Cs2Au2HfSe4 (C222)

Cs2Au2HfSe4 was built from Cs2Ag2HfSe4 (C222; itself a constructed crystal) by replacing Ag by Au.

How was it computed?
We optimised the atoms and lattice with plane-wave r2SCAN in VASP, keeping the symmetry. We then ran the hybrid HSE06 (VASP) on the result. For comparison we relaxed it with PBEsol (VASP).

Computing times, on virtual CPUs of a shared Intel Xeon server
Method | k-points | One run
r2SCAN (VASP) | 5×5×4 | not given
r2SCAN (GPAW) | 5×5×4 | 11 min on 8 CPUs
PBEsol (VASP) | 5×5×4 | not given
SCAN (VASP) | 5×5×4 | not given
LMBJ (VASP) | 5×5×4 | not given
DD-RSH-CAM (VASP) | 3×3×3 | not given
HSE06 (VASP) | 3×3×3 | not given
One run is the wall time to compute the 9-atom cell from scratch, at fixed geometry with those k-points, plus any analysis of its bands, orbitals and charges, which differs between methods. One run of DD-RSH-CAM (VASP) leaves out the run for its permittivity.

Where are the atoms?
The crystal is orthorhombic (C222). Its primitive cell in POSCAR format:
Cs2Au2HfSe4
1.0
3.1095 -7.2549 0
3.1095 7.2549 0
0 0 6.2087
Se Au Cs Hf
4 2 2 1
Direct
0.8368 0.6304 0.7678
0.1632 0.3696 0.7678
0.6304 0.8368 0.2322
0.3696 0.1632 0.2322
0 0 0
0.5 0.5 0.5
0 0.5 0.2671
0.5 0 0.7329
0.5 0.5 0

What does the calculation predict?
Band gap (eV): r2SCAN gives 1.35, HSE06 gives 1.86, PBEsol gives 1.06
Formation energy (eV/atom): r2SCAN gives −1.086, PBEsol gives −0.931
Volume per atom (Å³): r2SCAN gives 31.13, PBEsol gives 29.67
Bulk modulus (GPa): r2SCAN gives 27, PBEsol gives 29
Harmonic-mean electron mass (m_e): r2SCAN gives 0.270, PBEsol gives 0.226
Harmonic-mean hole mass (m_e): r2SCAN gives 0.67, PBEsol gives 0.69

In r2SCAN the gap is indirect; the valence edge is mainly Se p and Au d; the conduction edge is mainly Au s and Se s. The hybrid DD-RSH-CAM in the program VASP disagrees on the band gap, giving 2.36 eV.

What is known of its stability?
At 0 K, PBEsol finds no imaginary vibration at the zone centre.